Relaxed structures: I4/mmm Rb2HgO2(101) on F-43m GaP(100)

3 cells of Rb2HgO2(101) on 6 of GaP(100), with [1-1-1] along [01-1]; the film is strained by +1.5% and −4.0% in the plane and +1.7% along its normal. The learned potential PET-MAD placed the film on the substrate, for up to three pairs of terminations. DFT then relaxed up to 6 Å on each side of the interface, with the rest of the substrate held and the rest of the film rigid, and the same atoms of each slab alone.

The interface (42 Ga, 15 Hg, 30 O, 42 P and 30 Rb atoms), relaxed in r2SCAN+rVV10:
159
Lattice="0 7.6854 0 -11.5282 -3.8427 0 0 0 51.2" pbc="T T F"
Ga -9.606 -1.92 6.743
Ga -5.764 1.923 6.743
Ga -1.921 5.766 6.743
P -5.759 -0.251 6.873
P -9.603 0.254 6.873
P -1.918 0.254 6.873
P -9.601 3.591 6.873
P -1.916 3.591 6.873
P -5.761 4.096 6.873
Ga -11.525 -0.002 8.321
Ga -7.68 -0.001 8.32
Ga -3.84 -0.002 8.321
Ga -11.523 3.842 8.32
Ga -7.683 3.841 8.321
Ga -3.838 3.842 8.32
P -11.521 -1.923 9.705
P -7.687 -1.923 9.704
P -7.679 1.92 9.705
P -3.845 1.92 9.704
P -3.836 5.762 9.705
P -0.002 5.763 9.704
Ga -9.602 -1.922 11.06
Ga -5.763 -1.921 11.052
Ga -9.605 1.922 11.052
Ga -5.759 1.921 11.06
Ga -1.92 1.922 11.052
Ga -1.917 5.763 11.06
P -9.607 0 12.413
P -5.764 0 12.413
P -1.921 0 12.413
P -9.607 3.843 12.413
P -5.764 3.843 12.413
P -1.921 3.843 12.413
Ga -7.685 0 13.772
Ga -3.843 0 13.772
Ga 0 0 13.772
Ga -7.685 3.843 13.772
Ga -3.843 3.843 13.772
Ga 0 3.843 13.772
P -7.685 -1.921 15.13
P -7.685 1.921 15.13
P -3.843 1.921 15.13
P 0 1.921 15.13
P -3.843 5.764 15.13
P 0 5.764 15.13
Ga -9.607 -1.921 16.489
Ga -5.764 -1.921 16.489
Ga -9.607 1.921 16.489
Ga -5.764 1.921 16.489
Ga -1.921 1.921 16.489
Ga -1.921 5.764 16.489
P -9.607 0 17.848
P -5.764 0 17.848
P -1.921 0 17.848
P -9.607 3.843 17.848
P -5.764 3.843 17.848
P -1.921 3.843 17.848
Ga -11.521 -3.828 19.214
Ga -11.525 -0.004 19.216
Ga -7.688 -0.022 19.213
Ga -3.854 -0.001 19.202
Ga -7.677 3.845 19.209
Ga -3.848 3.85 19.215
P -7.656 1.911 20.542
P -11.489 -1.918 20.602
P -7.666 -1.935 20.59
P -3.852 1.916 20.55
P -3.911 5.777 20.568
P -0.015 5.769 20.578
Ga -1.936 1.908 21.905
Ga -9.556 1.98 21.899
Ga -2.009 5.899 21.902
Ga -9.539 -2.014 21.999
Ga -5.753 1.881 21.95
Ga -5.789 5.734 22.034
Ga -11.506 0.247 23.273
P -2.148 3.913 23.275
P -9.337 0.025 23.39
P -5.94 -0.003 23.426
P -1.73 0.051 23.36
P -9.782 3.767 23.425
P -5.627 3.757 23.385
Ga -3.817 0.33 24.182
Ga -7.701 3.201 24.196
Rb -0.143 1.829 25.719
Rb -7.526 -1.845 25.755
O -3.75 0.927 25.979
O -7.74 2.871 26.032
Rb -3.723 3.682 26.079
Hg -8.567 1.171 26.757
Hg -4.542 -0.627 26.952
Hg -0.844 5.586 27.314
O -0.278 7.441 27.334
O -9.041 -0.515 27.645
O -1.439 3.725 27.599
O -5.303 5.485 27.808
Rb -9.678 -3.222 28.498
Rb -6.058 2.959 28.457
Rb -2.107 1.377 28.552
Rb -10.923 -0.111 29.748
Rb -7.082 -1.298 29.796
Rb -3.2 4.953 29.807
O -4.064 2.497 30.489
O -7.814 3.775 30.512
O -0.12 1.241 30.626
Hg -4.422 0.674 31.113
Hg -8.265 1.955 31.113
Hg -0.58 7.079 31.113
O -4.84 -1.178 31.67
O -8.682 0.103 31.67
O -0.997 5.226 31.67
Rb -9.462 -2.381 32.447
Rb -1.776 2.743 32.447
Rb -5.619 4.024 32.447
Rb -6.772 -0.327 33.772
Rb -10.615 0.954 33.772
Rb -2.93 6.078 33.772
O -11.392 -1.529 34.551
O -3.706 3.595 34.551
O -7.549 4.875 34.551
Hg -0.288 0.463 35.108
Hg -4.131 1.744 35.108
Hg -7.973 3.025 35.108
O -4.548 -0.109 35.665
O -8.391 1.172 35.665
O -0.705 6.295 35.665
Rb -9.17 -1.312 36.442
Rb -1.485 3.812 36.442
Rb -5.328 5.093 36.442
Rb -2.638 -0.539 37.767
Rb -6.481 0.742 37.767
Rb -10.323 2.023 37.767
O -7.257 -1.741 38.547
O -11.1 -0.46 38.547
O -3.414 4.664 38.547
Hg -11.524 -2.311 39.103
Hg -3.839 2.813 39.103
Hg -7.682 4.094 39.103
O -4.279 0.966 39.607
O -8.121 2.247 39.607
O -0.436 7.371 39.607
Rb -5.014 -1.515 40.478
Rb -8.857 -0.234 40.478
Rb -1.172 4.889 40.478
Rb -2.314 0.566 41.702
Rb -6.156 1.847 41.702
Rb -9.999 3.128 41.702
O -6.878 -0.622 42.782
O -10.721 0.659 42.782
O -3.035 5.782 42.782
Hg -11.197 -1.229 43.147
Hg -3.512 3.894 43.147
Hg -7.355 5.175 43.147
O -0.124 0.748 43.429
O -3.967 2.029 43.429
O -7.81 3.31 43.429
Rb -4.626 -0.288 44.395
Rb -8.469 0.993 44.395
Rb -0.783 6.116 44.395

The strained slab of I4/mmm Rb2HgO2(101) alone (15 Hg, 30 O and 30 Rb atoms), relaxed in r2SCAN+rVV10:
75
Lattice="0 7.6854 0 -11.5282 -3.8427 0 0 0 32" pbc="T T F"
Rb -11.323 -1.336 6.767
Rb -3.634 3.794 6.768
Rb -7.481 5.069 6.768
O -0.451 0.183 7.675
O -4.295 1.469 7.672
O -8.139 2.747 7.679
Hg -4.751 -0.394 7.984
Hg -8.595 0.884 7.988
Hg -0.906 6.006 7.988
O -9.072 -1.007 8.349
O -5.228 5.402 8.348
O -1.383 4.117 8.353
Rb -2.107 1.637 9.411
Rb -5.949 2.923 9.41
Rb -9.793 4.203 9.413
Rb -7.082 -1.391 10.63
Rb -10.926 -0.109 10.631
Rb -3.239 5.012 10.63
O -0.145 1.249 11.495
O -3.987 2.529 11.494
O -7.83 3.81 11.495
Hg -4.421 0.685 12.005
Hg -8.264 1.966 12.005
Hg -0.579 7.09 12.005
O -4.839 -1.167 12.562
O -8.681 0.113 12.562
O -0.996 5.237 12.562
Rb -9.461 -2.37 13.339
Rb -1.776 2.754 13.339
Rb -5.619 4.034 13.339
Rb -6.771 -0.316 14.665
Rb -10.614 0.965 14.665
Rb -2.929 6.088 14.665
O -11.391 -1.518 15.444
O -3.705 3.605 15.444
O -7.548 4.886 15.444
Hg -0.287 0.474 16
Hg -4.13 1.755 16
Hg -7.973 3.036 16
O -4.547 -0.098 16.558
O -8.39 1.183 16.558
O -0.705 6.306 16.558
Rb -9.17 -1.301 17.334
Rb -1.484 3.823 17.334
Rb -5.327 5.104 17.334
Rb -2.637 -0.528 18.66
Rb -6.48 0.753 18.66
Rb -10.323 2.034 18.66
O -7.256 -1.73 19.439
O -11.099 -0.449 19.439
O -3.414 4.675 19.439
Hg -11.524 -2.3 19.996
Hg -3.838 2.824 19.996
Hg -7.681 4.105 19.996
O -4.278 0.977 20.499
O -8.121 2.258 20.499
O -0.435 7.382 20.499
Rb -5.013 -1.504 21.37
Rb -8.856 -0.223 21.37
Rb -1.171 4.9 21.37
Rb -2.313 0.577 22.595
Rb -6.156 1.858 22.595
Rb -9.998 3.139 22.595
O -6.877 -0.611 23.675
O -10.72 0.67 23.675
O -3.035 5.793 23.675
Hg -11.197 -1.218 24.04
Hg -3.511 3.905 24.04
Hg -7.354 5.186 24.04
O -0.124 0.759 24.322
O -3.966 2.04 24.322
O -7.809 3.321 24.322
Rb -4.625 -0.277 25.287
Rb -8.468 1.004 25.287
Rb -0.783 6.127 25.287

The interface (42 Ga, 15 Hg, 30 O, 42 P and 30 Rb atoms), relaxed in r2SCAN+rVV10:
159
Lattice="0 7.6854 0 -11.5282 -3.8427 0 0 0 53.76" pbc="T T F"
P -5.761 -0.011 6.563
P -9.604 3.831 6.563
P -1.919 3.831 6.563
Ga -7.219 -0.002 8.256
Ga -4.31 -0.001 8.26
Ga -11.062 3.841 8.256
Ga -8.153 3.842 8.26
Ga -3.376 3.841 8.256
Ga -0.467 3.842 8.26
P -11.526 -1.923 9.538
P -7.686 -1.921 9.538
P -7.683 1.92 9.538
P -3.843 1.922 9.538
P -3.841 5.763 9.538
P 0 5.765 9.538
Ga -9.606 -1.896 10.918
Ga -9.606 1.894 10.916
Ga -5.763 1.947 10.918
Ga -1.92 1.894 10.916
Ga -5.763 5.737 10.916
Ga -1.92 5.79 10.918
P -9.608 -0.001 12.287
P -5.765 -0.001 12.26
P -1.922 -0.001 12.287
P -9.608 3.842 12.26
P -5.765 3.842 12.287
P -1.922 3.842 12.26
Ga -7.685 0 13.626
Ga -3.843 0 13.626
Ga 0 0 13.626
Ga -7.685 3.843 13.626
Ga -3.843 3.843 13.626
Ga 0 3.843 13.626
P -7.685 -1.921 14.985
P -7.685 1.921 14.985
P -3.843 1.921 14.985
P 0 1.921 14.985
P -3.843 5.764 14.985
P 0 5.764 14.985
Ga -9.607 -1.921 16.343
Ga -5.764 -1.921 16.343
Ga -9.607 1.921 16.343
Ga -5.764 1.921 16.343
Ga -1.921 1.921 16.343
Ga -1.921 5.764 16.343
P -9.607 0 17.702
P -5.764 0 17.702
P -1.921 0 17.702
P -9.607 3.843 17.702
P -5.764 3.843 17.702
P -1.921 3.843 17.702
Ga -7.685 0 19.061
Ga -3.843 0 19.061
Ga 0 0 19.061
Ga -7.685 3.843 19.061
Ga -3.843 3.843 19.061
Ga 0 3.843 19.061
P -7.688 -1.92 20.41
P -11.527 1.92 20.413
P -7.702 1.921 20.427
P -3.833 1.923 20.413
P -0.005 1.923 20.449
P -3.831 5.764 20.425
Ga -9.586 -1.918 21.794
Ga -5.774 -1.912 21.761
Ga -9.633 1.912 21.797
Ga -5.754 1.931 21.75
Ga -1.945 1.922 21.817
Ga -1.898 5.76 21.787
P -5.762 0.017 23.114
P -5.75 3.849 23.12
P -9.619 -0.006 23.196
P -1.911 -0.019 23.183
P -9.61 3.842 23.171
P -1.914 3.857 23.199
Ga -3.867 -0.481 24.41
Ga -7.66 0.484 24.412
Ga -7.655 3.404 24.401
Ga -3.86 4.322 24.441
Ga -11.52 -3.336 24.461
Ga -0.007 3.314 24.49
P -7.431 1.957 26.082
P -4.217 5.775 26.096
P -0.055 1.895 26.22
Rb -5.823 0.206 28.566
Rb -9.747 1.534 28.583
Rb -1.949 6.761 28.559
O -6.542 -2.09 29.649
O -10.398 -0.76 29.646
O -2.66 4.417 29.597
Hg -10.817 -2.631 29.927
Hg -3.109 2.548 29.874
Hg -6.979 3.724 29.898
O -3.569 0.666 30.25
O -7.445 1.843 30.254
O -11.268 3.174 30.299
Rb -8.171 -0.584 31.289
Rb -0.49 4.575 31.309
Rb -4.319 5.866 31.267
Rb -1.622 0.225 32.492
Rb -5.457 1.5 32.477
Rb -9.297 2.773 32.491
O -6.21 -0.981 33.376
O -10.056 0.301 33.382
O -2.38 5.426 33.376
Hg -10.49 -1.546 33.87
Hg -2.805 3.578 33.87
Hg -6.647 4.859 33.87
O -10.908 -3.398 34.428
O -3.222 1.725 34.428
O -7.065 3.006 34.428
Rb -4.002 -0.758 35.204
Rb -7.844 0.523 35.204
Rb -0.159 5.646 35.204
Rb -1.312 1.296 36.53
Rb -5.155 2.577 36.53
Rb -8.998 3.858 36.53
O -5.931 0.093 37.309
O -9.774 1.374 37.309
O -2.089 6.498 37.309
Hg -6.356 -1.757 37.866
Hg -10.199 -0.476 37.866
Hg -2.513 4.647 37.866
O -10.616 -2.329 38.423
O -2.93 2.795 38.423
O -6.773 4.075 38.423
Rb -3.71 0.311 39.2
Rb -7.553 1.592 39.2
Rb -11.395 2.873 39.2
Rb -8.706 -2.759 40.525
Rb -1.02 2.365 40.525
Rb -4.863 3.646 40.525
O -1.797 -0.118 41.305
O -5.64 1.163 41.305
O -9.482 2.444 41.305
Hg -6.064 -0.688 41.861
Hg -9.907 0.593 41.861
Hg -2.221 5.716 41.861
O -10.347 -1.254 42.364
O -2.661 3.87 42.364
O -6.504 5.151 42.364
Rb -3.397 1.388 43.236
Rb -7.239 2.669 43.236
Rb -11.082 3.95 43.236
Rb -8.382 -1.654 44.46
Rb -0.696 3.47 44.46
Rb -4.539 4.751 44.46
O -1.418 1.001 45.54
O -5.261 2.281 45.54
O -9.103 3.562 45.54
Hg -5.737 0.393 45.905
Hg -9.58 1.674 45.905
Hg -1.894 6.798 45.905
O -6.192 -1.472 46.187
O -10.035 -0.191 46.187
O -2.35 4.933 46.187
Rb -10.694 -2.508 47.152
Rb -3.009 2.615 47.152
Rb -6.851 3.896 47.152
